Relaxed structures from a DFT study of the aqueous oxidation of the In-P bond of In(OH)2(H2O)-PH2 (a cluster model of InP) by Cl2; 3 further explicit waters, multistep oxidation

They can include metastable forms and fragments. Learned potentials proposed many of the starting structures.

The reactants' complex (2 Cl, 12 H, 1 In, 6 O and 1 P atoms, singlet), relaxed in B3LYP-D4 in a continuum of water:
22
pbc="F F F"
O 0.896 1.921 -0.251
In -0.953 1.403 0.585
O -1.862 0.234 -1.108
O -0.437 -0.296 1.68
P -2.705 3.083 1.197
Cl 3.675 -2.29 2.09
Cl 2.946 -1.253 0.436
O 2.016 -0.06 -1.477
O -0.207 -1.62 -1.908
O -0.568 -2.703 0.568
H 0.822 2.741 -0.764
H -1.239 -0.47 -1.493
H 0.466 -0.195 2.019
H 0.65 -1.137 -1.857
H -1.842 3.769 2.097
H -3.258 2.248 2.207
H 1.614 0.768 -1.041
H 2.752 0.241 -2.032
H -0.259 -2.132 -1.061
H -2.153 0.789 -1.849
H -0.504 -1.809 1.019
H 0.151 -3.231 0.944

The products' complex (2 Cl, 12 H, 1 In, 6 O and 1 P atoms, singlet), relaxed in B3LYP-D4 in a continuum of water:
22
pbc="F F F"
O 2.528 0.381 0.248
In -1.123 -0.903 -0.993
O 0.665 -1.463 -0.131
O -2.181 -1.795 0.84
P -0.602 0.891 2.793
Cl -2.418 -2.324 -2.461
Cl -2.105 1.278 -0.583
O -1.349 -0.416 2.911
O 1.751 1.754 -1.94
O 0.127 -0.158 -2.74
H 0.265 0.968 1.692
H 1.845 -0.345 0.136
H -1.905 -1.281 1.658
H -3.15 -1.742 0.801
H -1.428 2.022 2.677
H 0.213 1.163 3.907
H 0.75 0.593 -2.485
H 2.134 1.312 -1.134
H 2.5 1.892 -2.54
H 3.386 -0.055 0.136
H 0.492 -1.938 0.696
H -0.396 0.169 -3.489

An intermediate (2 Cl, 12 H, 1 In, 6 O and 1 P atoms, singlet), relaxed in B3LYP-D4 in a continuum of water:
22
pbc="F F F"
O -0.578 -2.246 0.576
In -0.294 -0.15 -0.314
O 0.499 1.713 -0.867
O 1.545 -0.338 1.058
P -1.617 0.847 1.95
Cl -0.286 -1.103 3.42
Cl -2.783 2.448 1.103
O 2.439 0.89 -2.482
O -2.071 -0.471 -1.34
O 1.007 -1.248 -1.808
H -0.578 -2.171 1.562
H -0.193 2.251 -1.281
H 1.238 -0.551 1.973
H 2.008 0.515 1.125
H -2.685 0.22 2.608
H -1.045 1.611 2.979
H -1.451 -2.606 0.34
H 1.733 1.356 -1.943
H 2.323 1.199 -3.393
H -2.404 0.375 -1.676
H 1.535 -1.961 -1.413
H 1.657 -0.58 -2.174
